Relaxed structures: amorphous Hf44Si35Al21 oxide

A learned potential made each cell by melting and quenching, and DFT then relaxed it at 0 K.

A cell of the glass, with its volume free (Al8Hf15O66Si12), relaxed in r2SCAN+rVV10:
101
Lattice="10.8609 0 0 0 10.8609 0 0 0 10.8609" pbc="T T T"
O 6.036 2.684 0.014
Si 3.767 10.2 0.249
O 5.141 5.319 0.783
O 8.291 5.788 0.841
O 0.66 2.088 1.141
O 4.669 9.032 1.095
Si 6.303 9.149 1.11
Hf 1.366 5.2 1.226
O 10.65 6.728 1.196
O 3.28 0.412 1.34
O 4.041 2.925 1.49
O 0.363 9.751 1.559
O 6.846 10.556 1.631
O 2.648 6.547 1.663
Al 5.749 2.511 1.767
Hf 6.549 5.726 1.972
Si 9.436 5.89 1.963
O 6.824 8.014 2.113
Hf 2.375 1.948 2.328
O 10.413 4.614 2.303
O 6.655 3.798 2.601
O 1.774 4.043 2.852
O 8.901 0.602 3.026
Si 7.368 0.178 3.102
Si 0.809 9.859 3.075
O 6.35 1.486 3.184
Hf 3.474 7.341 3.248
O 8.489 6.193 3.251
O 5.344 6.577 3.423
O 1.917 8.691 3.396
O 1.103 0.562 3.475
Si 0.414 4.304 3.85
Al 6.268 8.15 3.888
O 3.326 2.071 4.038
O 10.48 2.905 4.103
Al 6.922 2.968 4.214
O 10.57 9.46 4.205
O 7.151 9.861 4.235
O 4.631 8.858 4.29
O 10.748 5.923 4.354
Hf 10.082 1.024 4.57
O 2.632 6.486 4.787
O 7.324 4.534 4.998
Hf 0.688 7.774 5.095
O 8.166 2.023 5.165
O 7.274 7.533 5.161
O 5.453 3.075 5.273
O 1.23 4.21 5.338
Hf 8.745 5.977 5.3
Si 4.003 2.308 5.48
O 9.6 7.79 6.018
O 2.055 9.068 6.049
Hf 4.001 9.737 5.994
O 4.131 0.793 6.101
O 9.31 10.683 6.136
Hf 8.022 9.135 6.178
Al 6.174 4.495 6.395
O 0.098 1.698 6.542
O 3.284 3.334 6.474
O 9.542 4.17 6.493
Hf 2.623 5.246 6.456
Al 0.282 3.45 6.594
Al 8.355 2.846 6.711
O 1.075 6.79 6.818
O 4.795 5.54 6.869
O 6.026 9.473 6.867
O 7.467 5.782 7.011
O 6.845 3.287 7.532
Hf 10.119 0.447 7.939
O 1.285 4.225 7.885
O 3.727 8.936 7.868
Hf 1.856 8.142 8.049
O 8.783 1.966 8.221
O 2.952 6.268 8.304
O 0.569 9.781 8.351
O 8.465 9.984 8.393
Si 4.508 5.807 8.517
Si 8.01 6.11 8.472
O 7.558 7.753 8.504
O 9.564 6.283 8.701
Hf 5.493 8.972 8.746
O 4.664 4.367 9.174
O 5.226 7.071 9.188
O 0.508 2.488 9.473
Si 1.213 3.954 9.473
O 7.415 5.024 9.484
Si 8.286 8.838 9.504
Hf 7.495 3.082 9.555
O 0.955 7.59 9.79
O 4.83 10.503 9.908
O 10.279 0.395 10.174
Al 10.369 6.657 10.191
O 0.254 4.986 10.299
O 9.511 8.386 10.393
O 2.478 9.561 10.394
O 6.948 9.038 10.458
Hf 0.499 9.5 10.506
O 2.47 4.09 10.563
Si 10.48 1.929 10.784
O 9.035 2.657 10.81
Al 4.385 3.938 10.85

A cell of the glass, with its volume free (Al6Hf15O63Si12), relaxed in r2SCAN+rVV10:
96
Lattice="10.8079 0 0 0 10.8079 0 0 0 10.8079" pbc="T T T"
O 7.307 0.615 0.3
O 10.216 2.782 0.272
Hf 5.462 3.689 0.286
O 7.651 3.506 0.418
Al 5 7.857 0.533
O 3.222 8.464 0.463
O 3.405 3.748 0.74
Hf 5.238 0.553 1.015
O 10.003 0.135 1.109
O 3.335 0.527 1.465
O 2.416 5.88 1.507
Al 10.378 1.791 1.691
O 5.823 2.314 1.745
O 9.307 5.141 1.778
O 5.952 4.884 1.863
Hf 2.28 7.713 2.091
O 0.333 7.783 2.096
O 1.228 2.067 2.173
O 5.012 7.198 2.177
Hf 8.204 10.63 2.245
O 8.755 1.891 2.426
Hf 2.546 4.077 2.533
Si 2.43 1.071 2.657
O 6.16 10.548 2.658
Hf 7.328 3.476 2.77
O 8.808 8.797 2.781
O 0.77 4.641 3.227
Si 10.044 5.07 3.21
Si 5.44 5.88 3.226
Si 10.105 8.032 3.322
O 1.927 10.496 3.351
O 3.225 2.242 3.518
O 4.146 4.713 3.642
O 2.762 7.692 3.94
O 6.858 5.236 3.977
O 9.751 6.529 3.976
O 9.079 4.054 4.054
O 8.112 0.111 4.212
O 6.249 2.493 4.214
O 0.11 8.878 4.45
O 10.726 0.699 4.602
O 5.186 6.859 4.609
Si 0.934 10.263 4.641
Hf 6.118 0.102 4.736
O 4.466 9.571 4.737
Si 4.082 7.984 4.815
Hf 4.443 2.956 5.075
O 4.431 1.003 5.549
Hf 8.329 5.339 5.576
Hf 9.18 0.587 5.851
O 6.644 9.414 6.043
O 1.782 10.297 6.004
O 7.232 1.234 6.241
O 2.86 3.539 6.152
O 8.06 7.138 6.32
O 3.519 8.087 6.344
O 9.993 4.861 6.599
O 7.449 3.964 6.658
Si 7.873 8.655 6.736
O 9.177 9.613 6.697
Hf 3.594 10.284 6.702
O 9.62 2.182 6.875
Si 6.912 2.548 7.157
O 5.286 2.779 7.157
Si 10.156 3.555 7.512
Si 2.436 3.073 7.638
O 2.995 1.508 7.88
O 0.874 3.238 7.937
Al 3.597 7.554 7.959
O 5.311 0.06 8.102
O 5.152 6.805 8.068
O 7.532 8.614 8.435
Al 4.663 1.685 8.46
O 3.252 9.252 8.505
O 7.158 1.911 8.663
O 3.17 3.98 8.795
O 9.274 3.67 8.913
O 2.374 6.969 9.086
O 9.039 0.203 9.282
Hf 6.901 10.469 9.304
O 6.143 4.58 9.364
Si 5.634 6.069 9.387
O 8.966 6.481 9.607
Si 8.033 7.728 9.799
Al 2.2 8.671 9.787
Hf 8.595 2.055 10.131
O 0.66 9.278 10.059
O 4.956 1.838 10.17
Hf 2.534 5.224 10.232
O 6.576 7.139 10.319
O 0.626 5.152 10.41
Al 9.978 9.98 10.414
O 4.453 6.171 10.526
Hf 9.567 4.838 10.624
O 8.531 8.935 10.728
O 5.62 9.532 10.72

A cell of the glass, with its volume free (Al8Hf15O66Si12), relaxed in r2SCAN+rVV10:
101
Lattice="10.9197 0 0 0 10.9197 0 0 0 10.9197" pbc="T T T"
Si 5.566 2.707 0.089
Hf 9.212 6.426 0.115
Si 1.209 8.546 0.134
O 10.497 4.623 0.218
Si 3.651 5.208 0.231
O 7.218 5.798 0.442
Hf 7.696 9.833 0.41
O 4.555 3.909 0.508
Al 9.54 1.13 0.816
O 8.409 7.988 0.979
O 5.854 8.633 1.038
O 9.794 10.331 1.109
O 5.817 1.779 1.395
O 2.712 5.461 1.537
Al 1.957 1.596 1.573
O 0.88 8.703 1.703
O 9.546 2.327 2.043
Hf 6.402 6.935 1.956
O 1.448 3.222 2.062
Hf 10.454 3.985 2.135
O 9.432 5.854 2.075
O 0.879 0.421 2.187
O 3.431 1.481 2.35
Si 10.916 10.005 2.269
O 7.604 10.445 2.288
Si 4.95 1.252 2.658
Si 2.288 4.478 2.754
O 4.79 6.443 2.912
O 5.147 10.58 2.979
Si 6.589 9.939 3.385
O 0.983 5.111 3.496
Si 8.926 5.822 3.605
O 7.303 5.86 3.641
O 6.706 8.31 3.611
O 3.482 4.099 3.711
O 10.343 9.679 3.743
O 5.477 2.099 3.95
O 9.633 4.437 4.029
O 9.252 7.118 4.478
Hf 4.355 5.639 4.613
O 6.937 10.609 4.837
Al 7.269 7.183 5.05
Al 0.258 4.632 5.13
Si 6.016 2.516 5.383
O 7.609 2.617 5.531
O 2.864 6.577 5.459
Hf 9.946 8.831 5.487
O 1.482 3.521 5.666
O 4.481 9.783 5.652
O 5.454 4.03 5.777
O 5.692 6.638 5.788
O 1.224 8.676 5.849
O 2.315 1.051 5.861
O 7.942 8.492 6.029
Si 5.846 10.54 6.009
O 0.346 6.17 6.075
O 10.687 1.567 6.278
Si 1.642 7.13 6.331
O 5.569 1.254 6.433
O 9.94 4.103 6.355
Si 1.272 2.158 6.475
Hf 2.705 10.215 6.477
O 7.88 5.93 6.566
Al 6.254 5.282 6.845
Hf 9.032 2.402 6.86
O 9.785 10.144 6.972
O 6.465 9.982 7.413
Hf 9.644 5.588 7.63
O 9.905 7.712 7.57
O 1.973 7.344 7.909
Hf 7.72 8.344 8.029
O 1.397 10.421 7.996
O 1.461 2.349 8.129
O 3.897 10.874 8.086
O 7.685 1.563 8.258
O 5.877 4.988 8.464
O 9.26 3.589 8.632
Hf 10.628 9.342 8.556
Hf 5.859 0.671 8.659
O 0.392 5.274 8.754
O 6.087 7.691 9.09
O 8.339 6.406 9.168
Al 1.607 6.442 9.39
O 8.772 9.352 9.426
Hf 2.469 0.405 9.527
Al 8.343 2.369 9.75
Hf 0.571 3.401 9.675
Al 6.401 5.987 9.757
O 4.765 1.833 9.854
O 2.533 5.012 9.969
O 6.085 10.138 9.984
O 10.134 2.007 10.288
O 0.13 7.487 10.271
O 0.893 9.94 10.269
O 6.972 3.237 10.434
Hf 4.663 8.607 10.409
O 2.538 7.74 10.521
O 1.836 1.939 10.738
O 3.469 10.172 10.728
O 8.049 0.868 10.817
O 4.762 6.401 10.842

A cell of the glass, with its volume free (Al6Hf15O63Si12), relaxed in r2SCAN+rVV10:
96
Lattice="10.5509 0 0 0 10.5509 0 0 0 10.5509" pbc="T T T"
Al 6.085 6.43 0.043
Si 1.888 10.512 0.242
O 2.087 8.917 0.311
O 10.338 7.031 0.465
O 7.402 3.293 0.572
Hf 6.687 9.415 0.58
O 4.726 9.906 0.692
O 0.013 3.446 0.895
Al 4.404 3.659 0.999
Hf 3.727 8.074 1.132
Si 6.91 1.773 1.346
O 5.317 5.206 1.287
Hf 1.317 5.32 1.374
Si 9.164 7.443 1.517
O 8.597 9.046 1.483
O 2.482 0.679 1.595
O 5.32 2.204 1.639
O 2.642 3.708 1.554
O 5.796 7.624 1.591
O 2.712 6.542 1.764
O 8.034 6.314 1.919
Hf 8.881 3.848 2.232
O 6.529 0.168 2.307
Hf 4.449 0.372 2.496
O 7.976 2.044 2.581
O 10.246 5.41 2.572
Hf 1.521 2.113 2.676
O 0.198 0.449 2.881
O 3.666 9.009 2.93
Al 9.596 9.698 2.863
Hf 6.196 5.959 2.986
O 10.027 7.919 2.959
O 3.625 2.107 3.387
O 10.277 2.946 3.412
O 7.568 4.554 3.71
O 4.681 4.646 3.856
Al 10.076 6.457 4.031
O 8.723 10.362 4.227
Si 4.441 3.105 4.384
O 5.132 10.408 4.402
O 5.595 7.066 4.513
Hf 6.97 0.722 4.601
O 1.592 1.679 4.595
O 5.941 2.522 4.646
O 3.051 6.924 4.721
Hf 10.079 1.374 4.802
O 0.78 5.521 4.773
Hf 4.235 8.612 4.863
O 8.877 6.834 5.208
Al 7.259 3.814 5.343
O 8.304 2.301 5.528
Si 1.781 6.401 5.63
O 3.516 3.314 5.704
O 2.75 9.531 5.765
Hf 4.44 5.631 5.873
O 0.904 7.778 5.904
Al 2.06 2.403 6.13
O 0.21 10.444 6.128
O 5.991 4.59 6.256
O 6.926 0.094 6.426
O 0.28 2.581 6.441
Si 1.3 9.268 6.393
O 8.518 4.682 6.495
O 2.569 5.505 6.706
Si 8.837 6.298 6.726
O 4.597 7.41 6.968
O 2.423 1.146 7.323
O 7.719 7.188 7.541
Hf 9.216 3.131 7.629
O 10.187 6.345 7.659
O 1.199 9.278 8.041
O 9.052 1.11 8.088
Hf 6.928 0.792 8.241
O 4.998 1.233 8.166
Si 3.605 0.503 8.309
O 3.93 9.47 8.286
Hf 0.421 0.656 8.363
O 7.208 2.861 8.433
Si 3.939 7.855 8.401
O 2.506 7.212 8.716
Si 7.971 8.152 8.806
O 0.585 2.664 8.886
O 9.48 8.66 8.922
O 6.932 9.428 8.97
Hf 0.558 7.401 9.066
O 9.293 4.292 9.245
O 6.693 5.297 9.447
O 2.752 0.747 9.668
Si 6.541 3.739 9.664
O 4.767 7.438 9.802
O 4.983 3.382 9.925
Si 0.157 3.866 9.858
O 1.156 5.163 9.916
O 0.374 0.283 10.346
O 7.516 7.554 10.282
O 7.131 0.825 10.547

A cell of the glass, with its volume free (Al8Hf15O66Si12), relaxed in r2SCAN+rVV10:
101
Lattice="10.7489 0 0 0 10.7489 0 0 0 10.7489" pbc="T T T"
O 7.541 8.938 0.263
Al 3.752 9.911 0.306
O 10.737 6.837 0.544
O 9.571 2.985 0.586
Si 6.784 10.314 0.56
O 6.752 2.889 0.728
Hf 2.563 2.713 0.884
O 1.227 4.367 0.851
O 7.993 0.494 1.186
O 3.15 0.641 1.209
O 5.162 5.003 1.259
O 3.241 8.595 1.309
O 5.355 10.179 1.316
Hf 4.339 6.839 1.351
O 10.454 0.019 1.65
Si 6.453 4.147 1.65
Hf 1.524 9.979 1.817
O 7.785 5.105 1.859
O 4.042 2.762 2.171
O 2.736 6.153 2.243
Hf 0.807 6.423 2.202
Si 9.07 0.235 2.389
O 1.269 2.27 2.371
O 0.805 8.419 2.774
Hf 4.506 0.712 2.941
O 5.513 7.208 2.957
O 10.698 4.653 3.13
O 6.532 0.92 3.151
O 6.16 3.651 3.253
O 8.531 9.722 3.296
O 8.97 1.52 3.514
Si 0.99 3.398 3.475
Hf 8.724 5.345 3.509
O 2.733 10.224 3.601
Al 4.278 3.733 3.683
O 9.749 7 3.683
O 2.397 4.011 4.026
Al 7.165 2.351 4.072
O 0.12 0.046 4.32
O 4.379 2.106 4.459
Hf 10.208 8.858 4.459
O 5.047 10.382 4.644
O 8.292 3.652 4.731
Si 10.146 1.411 4.787
O 0.332 2.706 4.766
Hf 5.302 6.919 4.833
Hf 7.079 10.33 4.786
O 4.393 5.09 4.908
O 7.337 5.91 5.001
O 3.683 8.027 4.995
Si 2.741 9.337 5.047
O 1.253 8.624 5.48
O 6.777 1.396 5.573
O 6.587 8.467 5.649
O 8.946 9.559 5.906
Si 7.818 4.659 5.987
Hf 2.622 4.622 6.091
Hf 4.575 1.129 6.172
O 9.461 1.384 6.214
O 1.168 6.035 6.271
O 3.034 10.38 6.304
O 3.23 2.673 6.615
O 6.511 4.106 6.718
O 9.129 5.008 6.78
Al 1.098 7.608 7.207
Si 6.217 8.668 7.234
O 1.07 3.798 7.339
O 5.72 10.247 7.293
Al 10.689 5.129 7.527
O 5.149 7.491 7.46
Hf 9.828 10.7 7.563
O 3.556 5.185 7.718
O 0.368 9.172 7.828
O 0.928 0.823 7.862
O 5.565 1.977 7.924
O 2.603 7.999 8.111
Si 6.354 3.39 8.173
Hf 2.067 2.374 8.291
O 10.694 6.746 8.284
O 7.326 8.549 8.412
Hf 2.159 9.966 8.489
O 3.481 0.885 8.641
Al 5.207 0.365 8.792
O 7.803 3.116 8.768
Al 4.175 7.615 8.952
O 5.579 4.434 9.142
O 9.028 0.556 9.195
Si 4.014 4.84 9.226
O 4.298 9.492 9.419
O 10.363 4.639 9.452
O 3.256 3.501 9.782
Al 9.956 6.384 9.829
O 8.254 6.622 9.923
Si 7.193 7.79 9.893
O 6.426 0.508 10.028
O 3.607 6.207 10.022
O 1.023 2.362 10.113
O 5.634 7.448 10.222
Hf 8.182 2.008 10.32
O 1.865 9.944 10.462
Si 0.109 3.64 10.64

A cell of the glass, with its volume free (Al8Hf15O66Si12), relaxed in r2SCAN+rVV10:
101
Lattice="10.8871 0 0 0 10.8871 0 0 0 10.8871" pbc="T T T"
Si 8.734 1.453 0.014
O 2.413 10.837 0.046
O 7.207 4.951 0.143
Al 9.714 7.122 0.196
O 2.42 5.551 0.416
Al 5.707 1.821 0.488
O 2.677 2.689 0.61
O 2.56 8.213 0.729
O 6.1 7.04 1.011
O 0.231 6.77 1.2
Si 7.165 5.907 1.46
O 8.671 6.558 1.48
O 9.125 1.549 1.562
Hf 4.488 8.253 1.745
O 6.33 9.496 1.712
O 4.143 4.548 1.751
Hf 1.79 9.93 1.786
O 4.662 1.569 1.871
Si 3.09 1.981 2.032
O 6.875 2.788 1.953
Si 2.81 5.438 2.036
O 9.37 4.027 2.164
Si 8.435 2.728 2.463
O 1.983 0.93 2.557
Hf 10.502 5.494 2.743
O 3.484 9.611 2.675
O 1.49 4.917 2.787
O 3.396 6.744 2.842
O 0.143 9.289 2.767
O 6.85 5.291 2.933
Hf 5.358 3.523 3.226
O 8.426 9.083 3.321
Si 6.82 9.271 3.261
O 3.309 2.885 3.416
O 6.013 7.868 3.645
Si 9.937 8.826 3.849
O 8.427 2.394 4.032
O 10.045 7.126 4.063
O 6.389 10.5 4.232
O 0.51 2.481 4.287
O 4.99 5.078 4.454
Al 6.41 6.309 4.58
O 5.767 2.211 4.685
O 10.04 4.815 4.816
O 3.871 0.427 4.862
Hf 2.242 1.836 4.878
Si 5.473 0.676 5.049
Hf 3.59 6.528 4.999
Hf 9.841 2.692 5.343
O 1.647 6.431 5.336
O 3.504 8.423 5.347
O 10.148 9.264 5.348
Si 9.514 6.236 5.415
O 7.943 6.315 5.427
O 1.631 0.121 5.804
O 5.468 6.782 6.121
O 10.158 0.908 6.324
O 2.513 3.027 6.387
Hf 3.314 10.014 6.457
Al 0.179 10.174 6.482
O 5.456 0.253 6.664
O 10.207 6.607 6.916
O 3.276 5.768 7.162
Hf 1.523 7.024 7.192
O 1.443 8.985 7.155
O 9.63 3.238 7.295
Al 2.441 4.2 7.64
O 7.807 1.699 8.015
O 0.87 5.04 7.99
Hf 4.99 6.849 8.022
O 4.147 8.633 7.97
O 10.159 10.051 8.172
Hf 9.962 1.357 8.267
Si 10.277 5.638 8.365
O 3.022 10.854 8.364
Hf 6.208 0.692 8.508
Al 8.252 3.492 8.471
O 6.572 3.991 8.577
O 8.862 5.127 8.749
O 0.881 1.695 8.849
O 6.96 9.915 9
O 3.006 3.535 9.146
O 6.609 7.219 9.093
O 2.295 7.3 9.184
Hf 2.674 1.514 9.647
Hf 2.956 9.206 9.637
O 4.713 5.516 9.733
O 10.684 6.598 9.652
Si 10.104 9.63 9.752
O 4.799 1.152 9.88
O 9.147 2.669 9.905
Si 6.042 4.578 9.961
O 9.648 0.243 10.268
Hf 6.726 8.616 10.426
O 8.96 8.595 10.413
O 0.595 9.066 10.362
O 4.723 8.935 10.631
O 7.17 1.124 10.695
Al 3.588 4.229 10.719
Al 1.466 6.999 10.746
O 5.241 3.407 10.761
